Relaxed structures: Ca3Pt on amorphous HfSiO4

The learned potential PET-MAD made the oxide and the electrode by melting and quenching. DFT then relaxed the atoms toward forces of 0.1 eV/Å.

A periodic stack of oxide and electrode (Ca25Hf19O76Pt8Si19), relaxed in r2SCAN:
147
Lattice="10.5 0 0 0 10.5 0 0 0 25.5185" pbc="T T T"
O 7.404 7.178 0.081
O 0.954 0.705 0.23
Si 10.056 1.577 0.257
O 6.755 2.501 0.3
O 5.886 9.431 0.462
O 1.896 8.767 0.656
Hf 5.673 0.919 1.001
Hf 10.345 8.155 1.02
Si 7.04 8.446 1.022
O 0.31 6.241 1.219
O 3.864 6.769 1.238
O 8.507 9.145 1.277
O 3.631 1.001 1.524
O 5.813 5.027 1.594
O 9.559 1.688 1.78
O 8.811 4.524 1.924
Hf 2.01 10.267 1.989
Hf 7.04 3.628 2.119
Si 4.343 5.546 2.121
O 3.307 4.279 2.231
O 7.044 0.564 2.359
Si 9.894 5.599 2.38
O 6.613 7.851 2.491
O 0.17 9.613 2.495
O 5.439 2.416 2.57
O 9.119 7.021 2.799
Hf 8.871 0.15 2.921
Hf 3.576 2.495 2.968
O 3.052 9.096 3.237
O 1.9 1.153 3.644
Si 7.803 7.642 3.561
O 0.241 5.198 3.707
O 4.516 6.003 3.681
O 6.98 4.088 4.138
O 8.261 9.042 4.189
O 7.37 6.659 4.748
O 9.16 1.01 4.769
Si 2.814 8.683 4.754
O 3.734 2.145 4.966
O 1.446 7.841 4.953
Si 2.507 1.128 5.189
Si 4.145 6.151 5.227
Si 6.868 5.207 5.255
Hf 0.891 5.993 5.357
O 4.01 7.79 5.495
O 2.915 10.087 5.644
O 2.76 5.444 5.66
Hf 10.079 2.185 6.005
O 5.425 5.511 6.021
O 1.441 1.615 6.322
Ca 8.301 9.702 6.309
O 10.3 4.187 6.442
O 7.772 4.905 6.59
O 9.947 6.625 6.678
Si 9.261 5.216 7.204
Ca 4.611 9.326 7.418
Ca 6.512 6.028 8.464
O 9.032 5.368 8.77
Ca 1.611 1.637 8.92
Ca 9.879 7.611 8.902
Pt 7.197 8.868 8.924
Ca 8.494 1.001 9.253
Pt 4.61 7.778 9.687
Ca 2.591 5.749 10.174
Ca 2.159 9.075 10.755
Ca 5.5 3.244 11.014
Ca 9.472 4.673 10.99
Ca 5.496 10.098 11.084
Pt 0.097 0.685 11.231
Ca 8.688 8.892 11.663
Pt 0.423 7.072 11.816
Ca 5.638 6.659 12.115
Ca 1.819 2.527 12.539
Pt 7.266 4.419 12.951
Ca 8.59 1.865 13.207
Pt 6.528 8.947 13.594
Ca 0.72 9.6 13.811
Pt 10.325 4.121 13.858
Ca 2.012 5.979 14.102
Ca 8.735 6.442 14.43
Ca 4.268 10.338 14.619
Ca 5.239 3.46 14.749
Ca 5.424 6.95 15.755
Ca 7.963 9.738 15.837
Ca 1.175 2.934 16.083
O 7.729 7.333 16.339
Pt 3.633 4.727 16.66
Si 7.458 7.554 17.905
Ca 2.326 8.451 18.14
O 7.502 9.206 18.063
Ca 4.359 2.291 18.231
O 5.98 6.967 18.236
O 8.564 6.943 18.913
Hf 4.705 5.61 18.992
O 5.796 3.854 19.2
O 2.781 6.475 19.201
O 0.258 8.581 19.195
O 4.999 0.062 19.325
Hf 6.995 10.229 19.679
Si 9.848 7.363 19.77
O 7.224 1.709 19.908
O 0.245 6.062 19.967
O 2.493 9.85 20.024
O 1.914 4.089 20.175
Si 1.805 5.685 20.245
Si 3.799 0.234 20.424
O 3.359 1.796 20.362
Si 6.743 3.25 20.364
O 0.51 1.411 20.522
O 8.265 3.773 20.577
Hf 0.482 9.889 20.825
O 6.88 8.73 20.898
O 4.704 5.627 20.975
Hf 9.133 2 21.067
O 9.436 8.037 21.243
Hf 1.929 2.659 21.585
O 5.988 3.055 21.775
O 2.151 6.168 21.761
O 4.521 10.429 21.875
Si 7.944 8.229 21.987
O 1.319 8.767 22.283
O 10.359 3.132 22.432
O 7.624 6.769 22.535
O 10.27 0.169 22.766
O 7.994 1.466 22.756
O 3.051 3.648 22.802
Hf 3.959 5.36 22.778
O 2.451 0.999 22.989
O 8.02 9.305 23.21
Si 3.968 0.448 23.318
Hf 1.087 6.978 23.345
Si 8.802 0.197 23.44
Hf 6.488 2.78 23.686
Si 9.779 3.965 23.761
O 8.112 4.143 23.833
O 10.349 5.445 23.802
O 5.089 7 23.833
O 5.505 4.491 23.967
Hf 6.847 6.031 24.133
Hf 1.442 9.774 24.105
O 5.086 1.298 24.156
O 2.671 6.144 24.253
O 3.559 9.731 24.319
O 10.41 8.343 24.567
O 8.955 0.63 24.98
O 10.187 3.002 25.025
Hf 3.59 7.741 25.049

A periodic stack of oxide and electrode (Ca25Hf19O76Pt8Si19), relaxed in r2SCAN:
147
Lattice="10.5 0 0 0 10.5 0 0 0 24.4989" pbc="T T T"
O 4.714 0.099 0.129
O 8.351 0.419 0.128
O 1.025 3.789 0.131
O 2.086 9.912 0.065
O 3.205 2.14 0.332
Si 2.571 3.684 0.529
O 7.011 8.17 0.674
Hf 5.195 8.72 0.886
Hf 0.781 8.777 0.937
O 9.365 2.538 1.274
Hf 8.216 6.762 1.261
Si 9.138 0.946 1.452
O 9.232 4.963 1.578
O 0.016 0.132 1.743
Hf 4.612 1.443 1.706
O 5.714 3.049 1.875
O 6.654 5.659 1.945
O 2.825 3.755 2.149
O 9.6 7.946 2.325
O 5.874 10.33 2.306
O 4.264 7.845 2.408
Si 6.239 4.327 2.743
O 8.219 0.891 2.817
O 1.981 8.981 2.853
Hf 9.53 3.651 3.07
O 3.398 1.024 3.18
O 0.803 2.321 3.337
Si 1.809 3.652 3.374
O 0.693 4.797 3.371
Si 7.014 10.452 3.462
O 7.544 3.777 3.571
Si 3.274 8.232 3.613
Hf 1.32 0.311 3.654
O 7.727 9.039 3.83
O 5.101 4.634 3.891
Si 9.288 8.499 3.887
O 10.276 9.7 4.332
O 2.69 6.979 4.486
O 6.307 0.717 4.706
O 2.737 3.543 4.706
O 3.95 9.255 4.666
O 9.32 7.211 4.863
Si 4.248 4.064 5.127
Hf 4.148 0.612 5.291
O 9.531 3.583 5.263
O 2.071 0.838 5.399
Ca 7.396 2.68 5.563
O 4.947 2.77 5.806
Hf 9.78 5.523 5.764
Si 2.575 6.342 5.98
O 3.887 5.29 6.143
O 1.215 5.429 6.095
Ca 1.254 2.659 6.61
O 4.166 0.475 7.243
O 2.703 7.257 7.266
Ca 5.227 2.285 8.209
Ca 4.06 5.757 8.528
Si 2.964 0.557 8.602
Ca 7.864 6.531 8.806
Ca 1.53 8.426 8.767
Pt 2.661 2.834 9.133
Ca 0.685 5.048 9.656
Pt 9.907 7.485 10.515
Ca 4.712 9.026 10.58
Ca 8.631 10.127 10.741
Pt 5.74 6.108 10.873
Ca 7.588 3.436 10.996
Pt 2.986 6.764 10.977
Ca 1.237 1.421 11.188
Ca 3.81 3.973 11.679
Ca 7.949 6.8 12.443
Ca 1.167 8.091 12.667
Pt 8.941 1.787 12.98
Ca 0.116 4.261 13.25
Pt 2.276 2.521 13.697
Ca 4.636 6.903 13.715
Ca 4.103 0.431 14.033
Ca 7.54 10.052 14.333
Pt 1.967 6.032 14.551
Ca 7.198 3.363 14.824
Ca 0.373 0.855 14.851
Pt 5.331 8.928 15.742
Ca 9.972 6.912 15.766
Ca 3.226 3.857 15.968
Ca 2.732 8.059 16.557
O 0.378 8.508 17.236
O 10.442 0.764 17.28
Ca 6.338 6.925 17.523
Ca 5.539 0.281 17.849
O 4.282 2.437 17.913
O 9.745 3.392 17.917
O 9.711 6.123 17.98
O 7.441 4.831 18.088
Si 10.367 9.82 18.068
O 1.669 2.368 18.295
Si 0.061 2.066 18.359
Si 8.992 4.743 18.506
O 8.858 9.39 18.528
Hf 5.73 3.814 18.615
Si 3.11 1.905 18.912
O 2.361 7.684 18.982
O 3.288 0.311 19.13
O 4.684 5.372 19.126
Hf 0.35 7.38 19.174
O 0.746 9.557 19.444
O 10.001 1.32 19.672
O 6.966 7.614 19.859
O 1.088 5.644 19.98
O 9.17 4.729 20.13
O 6.553 10.498 20.121
O 3.439 2.739 20.253
O 6.567 3.34 20.316
Hf 3.206 6.211 20.291
Hf 8.219 9.167 20.36
Hf 2.695 9.259 20.433
O 4.446 7.978 20.523
O 0.702 3.179 20.78
Si 0.129 4.645 20.869
O 9.678 7.755 20.86
Si 5.905 7.527 21.113
Hf 0.335 1.363 21.517
Si 5.962 10.414 21.637
O 1.95 7.574 21.653
Si 3.241 3.223 21.792
O 2.852 4.786 21.778
O 5.959 6.083 21.837
O 1.718 10.392 21.817
O 4.357 10.458 21.812
O 9.063 10.402 21.855
O 6.503 8.839 21.998
Hf 6.336 4.106 22.09
O 10.48 5.153 22.391
O 2.186 2.204 22.504
O 4.691 3.066 22.501
O 6.824 0.94 22.597
Hf 10.466 7.298 22.818
O 9.545 2.032 22.957
Si 8.399 0.825 23.061
Hf 3.095 6.466 23.271
Hf 3.11 0.555 23.415
O 7.744 3.864 23.369
O 4.352 7.804 23.858
O 9.053 6.29 23.997
O 9.992 8.805 23.953
Hf 9.571 4.167 24.206
O 1.406 7.109 24.307
O 3.474 4.825 24.372

A periodic stack of oxide and electrode (Ca25Hf19O76Pt8Si19), relaxed in r2SCAN:
147
Lattice="10.5 0 0 0 10.5 0 0 0 24.605" pbc="T T T"
O 3.499 5.958 0.342
O 5.344 10.054 0.363
Hf 10.042 6.36 0.534
Hf 0.804 2.973 0.562
O 1.078 7.684 0.792
Si 1.996 8.985 0.948
O 7.877 9.782 0.876
O 9.425 2.527 0.981
O 5.761 7.525 1.435
Si 5.046 9 1.54
O 8.739 7.215 1.695
O 3.471 8.548 1.663
Hf 4.34 6.236 2
O 1.297 10.063 1.969
O 2.005 2.718 2.099
O 7.25 3.222 2.079
O 0.171 5.049 2.104
O 4.492 4.03 2.334
Hf 7.893 8.713 2.571
O 4.342 1.502 2.728
Si 3.396 2.785 2.824
Si 6.032 3.815 2.941
O 5.822 9.466 2.882
O 6.273 5.415 3.294
Si 0.385 10.286 3.28
O 10.305 1.272 3.421
O 9.644 9.247 3.399
Hf 8.554 2.161 3.569
O 3.149 6.458 3.554
O 7.496 0.561 3.654
Si 10.412 5.193 3.67
O 8.814 5.079 3.959
Hf 5.47 0.632 4.117
O 6.061 2.88 4.254
O 3.123 3.189 4.374
Si 7.45 5.873 4.431
O 0.596 6.562 4.351
O 7.688 7.46 4.357
O 0.552 3.945 4.518
O 3.937 9.87 4.505
O 1.228 9.895 4.639
Si 2.2 6.564 4.84
Si 1.953 3.754 5.348
Si 2.654 9.557 5.361
O 8.43 2.546 5.491
Ca 9.738 8.368 5.541
O 2.465 7.922 5.713
O 6.996 5.187 5.831
O 2.383 5.27 5.799
O 5.565 1.097 6.151
Hf 6.526 3.135 6.383
O 1.787 2.702 6.557
O 2.784 10.258 6.808
Hf 3.575 1.704 7.11
O 4.714 3.372 7.168
Ca 9.892 2.248 7.276
Ca 6.648 10.296 7.731
Ca 7.862 6.027 7.872
Ca 2.643 8.455 8.262
Ca 4.534 3.982 9.425
Ca 9.658 9.038 9.501
Ca 2.968 1.149 10.536
Ca 5.71 7.548 10.489
Ca 0.6 5.381 10.661
Ca 7.711 3.79 10.934
Ca 6.425 0.35 11.396
Pt 4.973 2.769 12.219
Ca 2.362 8.504 12.208
Ca 9.868 0.918 12.584
Pt 9.617 4.242 13.011
Ca 8.755 7.294 12.997
Pt 5.543 8.356 13.15
Pt 1.217 6.146 13.344
Ca 2.055 3.25 13.372
Ca 4.474 5.638 13.392
Pt 7.536 10.014 13.961
Ca 4.486 0.488 14.146
Pt 1.616 0.193 14.304
Ca 7.315 2.703 14.443
Pt 10.311 2.383 14.999
Pt 4.341 3.29 15.059
Ca 2.328 7.989 15.419
Ca 10.47 5.125 15.811
Ca 9.587 10.271 15.936
Ca 6.342 8.128 15.971
Ca 2.249 1.917 16.569
O 1.438 6.6 16.943
Ca 4.22 5.103 17.418
O 0.041 8.663 17.934
O 9.658 6.066 18.105
Si 0.449 7.064 18.108
O 7.088 7.823 18.233
O 5.678 10.137 18.282
O 8.47 10.097 18.394
O 3.06 0.691 18.664
O 6.065 4.961 18.756
Si 7.05 9.323 18.838
O 0.44 0.542 18.919
O 1.701 2.89 19.116
O 3.643 8.628 19.093
Si 9.949 9.745 19.051
Si 4.258 10.114 19.138
Hf 7.839 5.767 19.24
Si 1.758 1.316 19.489
O 1.213 6.902 19.572
O 8.505 3.869 19.746
O 3.283 5.266 19.73
Hf 1.384 4.684 20.237
O 6.872 9.437 20.437
O 9.922 9.104 20.494
Hf 5.395 4.508 20.645
Hf 3.312 7.331 20.59
O 4.518 0.083 20.678
O 5.185 6.643 20.726
O 8.108 1.301 20.821
O 8.208 7.061 20.802
O 5.856 2.609 20.879
Si 8.678 2.794 20.928
O 10.312 2.588 21.044
O 1.896 1.084 21.147
O 10.211 5.506 21.094
Hf 0.209 7.533 21.45
O 1.921 8.778 21.474
Hf 6.338 0.82 21.568
Hf 6.455 7.777 21.763
O 1.899 3.612 21.873
O 2.064 6.226 21.901
Si 1.038 2.236 22.02
O 4.337 8.384 22.219
O 8.278 3.423 22.428
Hf 8.437 5.556 22.382
Hf 3.229 9.997 22.416
O 4.383 4.188 22.521
O 4.487 1.335 22.916
O 6.757 9.45 22.932
O 9.8 7.085 23.191
Hf 2.67 5.021 23.422
O 0.758 1.802 23.51
Si 4.478 2.849 23.56
O 7.231 1.209 23.688
O 2.408 9.735 24.193
O 3.041 3.144 24.308
O 0.842 4.745 24.255
Si 6.875 10.248 24.328
O 8.479 5.038 24.399
Hf 7.78 3.114 24.515
O 5.764 3.216 24.463

A periodic stack of oxide and electrode (Ca25Hf19O76Pt8Si19), relaxed in r2SCAN:
147
Lattice="10.5 0 0 0 10.5 0 0 0 25.0826" pbc="T T T"
O 8.916 2.281 0.018
O 5.423 6.003 0.123
O 3.485 10.474 0.312
O 9.568 6.644 0.384
Si 10.393 1.814 0.457
O 1.946 5.321 0.479
O 6.289 2.369 0.664
O 10.336 0.186 0.807
Si 7.788 2.845 1.062
Hf 0.885 7.095 1.085
O 7.961 4.424 1.185
O 7.137 7.565 1.327
O 3.244 2.844 1.379
O 0.377 2.595 1.824
Si 3.351 9.719 1.755
O 1.8 9.064 1.855
O 4.41 8.546 2.03
Hf 1.939 4.095 2.125
O 9.851 8.548 2.073
Si 0.322 9.829 2.138
Hf 8.648 5.98 2.2
O 8.259 2.003 2.45
O 0.133 5.705 2.522
O 6.907 10.107 2.768
O 3.431 0.309 2.948
O 3.217 5.428 2.887
Hf 5.999 8.342 3.247
O 0.366 0.255 3.424
Si 7.341 1.016 3.385
O 8.01 4.831 3.753
O 7.968 7.476 3.792
O 6.165 1.933 3.958
Hf 10.467 2.154 4.067
O 1.581 3.34 4.063
Si 3.842 5.703 4.344
O 5.083 6.766 4.312
Si 3.748 0.018 4.52
O 8.466 0.712 4.602
O 5.018 9.506 4.675
O 4.15 4.247 5.07
Si 8.722 7.687 5.21
O 2.543 9.7 5.243
O 3.898 1.44 5.298
Si 8.307 4.599 5.289
O 2.668 6.446 5.272
O 10.298 8.148 5.302
O 9.448 3.427 5.41
O 0.965 1.539 5.764
Hf 5.721 2.5 5.803
Hf 2.61 3.047 5.922
O 8.924 6.117 5.872
O 7.824 8.901 5.91
Si 8.06 0.048 6.08
O 7.014 4.097 6.183
Hf 0.904 6.353 6.266
Hf 0.801 9.81 6.254
Ca 3.868 8.097 6.401
O 6.795 0.931 6.568
O 1.403 4.412 6.845
O 9.408 0.177 6.982
O 4.424 3.003 7.312
Ca 10.345 2.587 7.571
Pt 1.334 8.014 8.071
Ca 5.857 4.691 8.282
Ca 3.75 1.878 9.151
Ca 2.197 5.114 9.191
Ca 9.54 9.886 9.262
Pt 0.783 1.552 10.196
Ca 2.27 9.318 10.622
Ca 8.495 2.861 10.835
Pt 4.642 4.275 10.888
Ca 9.925 6.676 10.922
Ca 5.81 7.106 11.176
Pt 0.546 4.037 11.345
Pt 8.174 8.918 11.649
Ca 2.695 2.426 12.423
Ca 5.989 10.473 12.608
Ca 2.573 5.859 12.693
Ca 10.189 0.331 12.869
Pt 3.834 8.471 12.902
Pt 0.991 8.228 13.305
Ca 6.126 3.994 13.456
Ca 8.567 7.777 14.15
Ca 10.094 4.051 14.156
Ca 2.72 10.194 14.921
Pt 1.499 2.192 15.047
Ca 5.016 7.371 15.233
Ca 7.44 0.806 16.148
Ca 1.019 7.163 16.082
Ca 3.745 3.437 16.323
Ca 7.619 4.707 17.158
Si 9.758 9.668 17.604
Ca 0.572 2.068 17.777
O 10.147 8.004 17.951
O 8.125 9.732 18.148
O 6.469 1.116 18.432
O 4.379 2.828 18.466
Ca 3.535 9.099 18.582
O 0.011 0.006 18.897
Si 5.806 2.462 19.136
Si 7.074 10.292 19.227
O 7.006 3.594 19.262
O 5.8 9.224 19.347
Si 0.276 7.526 19.4
O 0.309 5.923 19.459
O 1.717 8.277 19.549
O 1.565 3.153 19.622
O 2.67 0.403 19.931
Hf 3.229 2.288 20.338
O 4.651 7.155 20.366
O 9.97 8.235 20.648
Hf 0.98 10.013 20.625
O 7.56 0.125 20.703
O 5.331 2.131 20.665
Si 5.751 8.316 20.736
O 3.232 4.808 20.796
Hf 1.175 4.798 20.871
O 7.191 7.722 21.03
Hf 7.31 3.942 21.303
Si 4.37 5.835 21.343
O 5.743 5.025 21.554
O 8.706 5.324 21.595
O 0.312 0.867 21.901
O 5.259 9.336 21.898
Hf 8.73 7.206 22.123
O 2.579 2.109 22.221
O 0.383 3.55 22.187
O 1.229 6.413 22.155
O 2.149 9.066 22.375
O 7.466 2.439 22.502
Hf 6.923 0.54 22.585
Si 0.999 2.131 22.659
O 3.937 6.503 22.743
Si 1.348 7.767 23.042
O 10.246 8.158 23.265
Hf 4.019 9.494 23.548
O 5.048 0.753 23.551
O 8.081 10.006 23.728
O 7.581 7.25 23.855
O 4.115 3.755 24.009
O 0.913 1.99 24.296
O 2.207 7.582 24.439
Hf 3.664 5.579 24.473
O 5.317 8.464 24.508
Si 6.356 7.298 24.967
Hf 9.097 8.621 25.047
Hf 4.455 2.158 25.068

A periodic stack of oxide and electrode (Ca25Hf19O76Pt8Si19), relaxed in r2SCAN:
147
Lattice="10.5 0 0 0 10.5 0 0 0 25.5921" pbc="T T T"
Hf 7.806 6.118 0.175
O 1.009 9.568 0.25
O 9.438 2.605 0.408
O 6.391 4.73 0.478
O 4.021 8.149 0.461
Si 5.29 3.676 0.965
O 3.795 4.406 1.207
O 8.886 10.279 1.26
O 7.323 7.632 1.537
Hf 0.317 6.426 1.727
Si 1.257 9.654 1.837
O 2.525 6.382 1.903
Hf 9.47 1.589 2.016
O 9.018 5.401 2.048
Si 4.187 8.834 1.982
O 5.428 9.866 1.969
O 1.159 4.284 2.313
O 2.781 9.539 2.33
Hf 7.321 9.521 2.328
O 5.721 3.058 2.383
Si 2.683 4.822 2.403
O 0.743 0.599 2.471
O 0.359 8.445 2.471
O 7.628 1.334 2.896
O 4.506 7.79 3.183
Hf 7.724 6.532 3.319
Si 6.811 2.649 3.512
O 10.105 2.451 3.734
O 0.643 6.314 3.789
O 7.811 3.883 3.886
Hf 10.053 4.549 3.944
O 3.355 4.574 3.852
O 8.012 8.691 3.958
Hf 10.003 7.873 4.361
Hf 1.1 1.306 4.509
O 2.982 1.658 4.628
O 0.915 9.731 4.736
O 5.998 2.24 4.846
O 6.204 6.292 4.834
O 8.966 6.008 5.001
Hf 4.495 7.19 5.051
O 1.129 4.004 5.245
Si 2.611 4.655 5.355
O 2.902 6.204 5.734
Hf 4.382 2.081 5.958
Ca 7.278 4.752 6.075
O 4.423 8.748 6.241
O 3.481 3.772 6.431
O 9.957 8.647 6.438
Si 0.658 9.736 6.376
O 0.544 0.887 6.475
O 3.867 0.645 7.197
O 1.962 9.221 7.209
Si 3.586 9.557 7.363
Ca 8.636 8.315 8.19
Ca 0.374 1.881 8.566
Ca 7.372 1.382 8.929
O 3.842 9.194 8.904
Ca 4.216 4.383 9.197
Ca 7.86 4.776 9.751
Ca 1.699 8.417 9.759
Ca 5.217 7.823 9.981
Pt 9.657 10.219 10.038
Ca 4.031 0.722 10.339
Pt 9.29 2.518 10.856
Pt 6.027 2.818 10.92
Ca 0.862 4.577 11.438
Pt 3.174 6.389 11.507
Ca 8.965 7.966 11.82
Pt 3.076 9.283 12.153
Ca 0.573 0.625 12.434
Ca 7.445 0.684 12.507
Ca 4.383 4.061 12.933
Ca 7.924 3.998 13.093
Ca 5.199 7.732 13.431
Ca 1.608 7.525 13.83
Ca 3.955 0.664 14.282
Pt 9.458 9.336 14.259
Pt 6.298 2.284 14.866
Ca 8.653 6.91 15.441
Pt 3.669 8.765 15.721
Ca 6.979 10.117 15.889
Ca 0.912 9.897 16.306
Ca 8.703 2.726 16.355
Ca 4.235 6.085 16.412
Ca 4.932 2.643 17.438
O 8.667 7.071 17.722
O 8.2 4.087 18.235
Hf 7.008 5.76 18.248
O 5.213 4.799 18.313
O 10.441 9.151 18.267
Ca 4.149 9.074 18.527
Si 9.452 7.973 18.807
O 1.392 1.128 19.107
O 3.415 2.963 19.343
Hf 10.117 0.358 19.437
O 9.067 2.002 19.615
Si 8.658 3.55 19.72
Hf 3.681 5.072 19.71
O 8.404 8.969 19.678
O 1.758 5.388 19.872
O 6.923 6.854 19.861
O 10.198 7.034 19.862
Si 2.641 1.685 19.995
O 3.702 0.428 20.184
O 9.858 4.442 20.295
O 5.784 9.227 20.277
Si 0.342 5.711 20.535
Si 7.107 8.311 20.49
O 7.359 3.74 20.687
O 10.494 10.273 21.238
O 4.611 5.83 21.293
O 6.321 1.455 21.385
O 2.111 1.971 21.508
Hf 5.034 0.066 21.626
Si 6.771 2.909 21.956
O 0.437 6.009 22.117
O 7.402 8.316 22.079
O 2.94 4.263 22.223
O 5.508 3.699 22.575
Si 4.409 4.896 22.6
Si 2.063 3.009 22.744
Si 0.443 10.044 22.754
O 2.05 10.001 22.946
O 7.888 2.719 23.093
O 0.536 3.349 23.053
O 5.139 8.936 23.24
O 10.347 8.592 23.328
O 4.442 0.869 23.356
Si 6.701 8.404 23.557
O 10.145 0.513 23.818
Hf 0.305 6.656 23.933
Hf 9.443 3.21 24.13
O 4.291 5.506 24.076
O 2.699 2.57 24.172
O 2.282 7.554 24.151
O 6.777 6.995 24.314
Hf 3.32 9.353 24.316
O 9.166 5.16 24.418
O 7.576 9.452 24.432
Si 3.921 1.645 24.687
Hf 9.492 9.491 25.058
O 1.234 5.648 25.43
O 5.034 2.519 25.459
Hf 3.155 6.31 25.471
O 3.408 0.396 25.563
O 9.629 7.427 25.584

A periodic stack of oxide and electrode (Ca25Hf19O76Pt8Si19), relaxed in r2SCAN:
147
Lattice="10.5 0 0 0 10.5 0 0 0 24.137" pbc="T T T"
O 7.121 4.9 0.039
O 5 3.405 0.11
Si 3.434 3.858 0.08
O 3.11 5.453 0.12
Si 6.359 6.357 0.144
Si 2.678 9.569 0.242
Si 6.609 3.377 0.327
O 3.091 8.015 0.382
O 10.45 5.598 0.602
O 7.325 7.51 0.644
O 6.524 0.084 0.721
Si 10.058 9.841 0.84
O 3.784 0.004 0.937
Si 3.601 6.651 1.127
O 1.256 9.926 1.069
O 5.181 6.322 1.256
O 2.782 3.284 1.451
O 9.705 0.699 1.653
O 7.222 2.829 1.691
O 9.398 8.68 1.678
Si 5.221 10.441 1.747
O 0.063 2.824 2.295
Hf 7.484 8.593 2.384
O 5.516 9.009 2.409
Hf 10.47 4.836 2.473
O 3.05 6.593 2.619
O 5.101 1.101 2.848
Hf 8.635 2.1 2.842
Hf 1.001 0.838 2.861
Si 2.846 3.522 3.039
O 7.757 0.013 3.445
O 1.732 4.578 3.578
O 10.299 6.425 3.643
O 2.426 2.054 3.68
O 8.899 4.028 3.655
O 4.247 3.729 3.778
O 1.492 9.887 3.966
O 7.472 7.644 4.085
O 10.105 1.176 4.33
Hf 4.444 1.737 4.617
Hf 3.206 6.487 4.6
O 7.517 2.163 4.714
O 3.63 8.49 4.832
Si 7.297 0.531 4.92
Si 0.035 6.529 5.224
O 5.819 0.086 5.422
O 4.989 6.488 5.627
O 1.493 7.178 5.576
Si 7.87 7.218 5.599
Hf 8.588 3.927 5.667
O 7.61 5.626 5.791
Hf 2.192 9.593 5.848
O 3.12 0.881 5.87
Si 9.872 0.908 5.945
O 10.37 5.026 5.909
O 9.446 7.523 5.891
Ca 1.524 3.349 6.004
O 8.394 0.178 6.112
O 2.998 5.009 6.062
O 5.101 2.78 6.173
Hf 5.135 8.478 6.179
O 9.886 2.443 6.482
Hf 4.903 4.634 6.745
O 7.085 8.148 6.67
O 0.453 10.461 6.667
Ca 4.292 1.32 8.014
Ca 2.171 6.264 8.008
Pt 3.563 8.829 8.139
Ca 7.563 9.762 8.332
Pt 3.905 4.128 9.043
Ca 0.788 9.818 8.984
Ca 7.149 3.254 9.37
Ca 0.589 2.809 10.06
Ca 5.071 6.412 10.319
Pt 9.173 0.53 10.496
Pt 6.177 0.846 10.461
Ca 10.254 6.572 10.883
Pt 2.228 4.922 10.997
Ca 4.032 9.682 11.03
Pt 8.936 4.138 11.402
Ca 7.576 9.015 11.823
Ca 4.168 2.884 11.918
Ca 7.806 1.902 12.682
Ca 0.419 10.102 12.963
Ca 2.665 6.877 13.057
Pt 5.443 7.7 13.156
Ca 0.512 4.152 13.405
Ca 7.617 5.572 13.437
Pt 10.286 7.163 13.717
Ca 4.86 9.995 14.719
Ca 8.356 8.401 15.333
Ca 5.035 6.3 15.741
Ca 2.921 2.888 16.289
Ca 0.952 6.51 16.349
Ca 7.614 1.934 16.586
Si 7.781 5.455 16.699
O 8.535 3.996 17.171
O 8.992 6.596 17.394
O 9.783 1.558 17.805
O 2.342 1.378 17.94
O 6.459 5.48 17.856
Ca 1.358 9.875 18.123
Hf 10.163 3.587 18.249
Ca 6.218 8.545 18.48
O 3.755 3.453 18.644
O 6.198 2.389 18.766
O 7.723 0.319 18.866
Si 9.583 6.646 18.936
O 0.6 7.279 18.956
Si 9.218 0.95 19.2
Si 2.726 2.313 19.186
Hf 5.516 4.344 19.205
O 9.672 5.126 19.474
Si 6.419 1.037 19.609
O 1.348 3.123 19.691
O 8.596 7.676 19.744
O 5.305 10.355 19.655
O 10.128 10.335 19.884
O 9.128 2.346 20.06
O 1.955 9.364 20.353
O 3.211 1.489 20.511
O 4.453 5.523 20.52
Hf 1.886 7.232 20.607
O 6.296 7.429 20.599
O 6.843 4.304 20.699
O 6.933 1.393 21.122
Hf 3.759 10.111 21.066
Si 7.825 7.726 21.198
O 3.778 7.856 21.339
Si 5.004 6.766 21.381
Hf 8.093 3.196 21.567
O 1.358 5.507 21.589
Hf 1.15 3.289 21.72
O 7.751 9.209 21.813
Hf 0.466 10.044 21.772
O 0.481 1.488 22.028
O 0.501 7.855 21.966
O 8.457 6.622 22.174
O 9.811 4.073 22.298
O 5.109 10.259 22.491
Hf 10.259 6.05 22.839
O 2.359 9.969 22.828
Hf 6.901 0.188 22.888
O 5.563 6.56 22.868
O 2.669 3.251 22.952
O 7.282 2.403 23.299
O 9.742 9.951 23.416
